Relaxed surfaces of Sn3Ti2O9HfB2N2 (P3)

Miller indices refer to the conventional cell with roughly a = 5.1 Å, c = 26.9 Å. A slab's termination, or an adsorbate's site, needn't be the most stable one. Unless it was free, the lattice is the bulk crystal's, which may come from another functional.

A (0001) slab (4 B, 2 Hf, 4 N, 18 O, 6 Sn and 4 Ti atoms), relaxed in r2SCAN with the first 20 atoms held:
38
Lattice="5.1063 0 0 -2.5532 4.4222 0 0 0 38.0306" pbc="T T F"
O 0.781 1.404 12.573
O -1.728 3.043 12.573
O 0.946 4.397 12.573
Ti 0 0 13.688
Hf 0 2.948 13.677
O -0.78 1.407 14.792
O 1.725 3.043 14.792
O -0.945 4.395 14.792
Sn 2.553 1.474 15.95
Sn 0 0 18.793
O 0.906 1.573 19.912
O -1.644 2.851 19.912
O 0.738 4.421 19.912
Ti 2.553 1.474 20.888
Ti 0 2.948 21.057
O 1.815 0.002 22.033
O 4.197 1.571 22.033
O 1.647 2.85 22.033
Sn 0 0 23.153
Sn 0 2.948 25.996
N 0 0 7.51
N 2.553 0 7.505
B 0 1.474 7.508
B 2.553 1.474 7.508
N -1.276 2.211 7.505
N 1.276 2.211 7.505
B -1.276 3.685 7.508
B 1.276 3.685 7.508
Sn 2.553 1.474 11.415
O 3.498 0.027 27.154
O 0.828 1.379 27.154
O 3.334 3.016 27.154
Ti 0 0 28.259
Hf 2.553 1.474 28.268
O 1.607 0.025 29.373
O 4.281 1.379 29.373
O 1.771 3.018 29.373
Sn 0 2.948 30.531
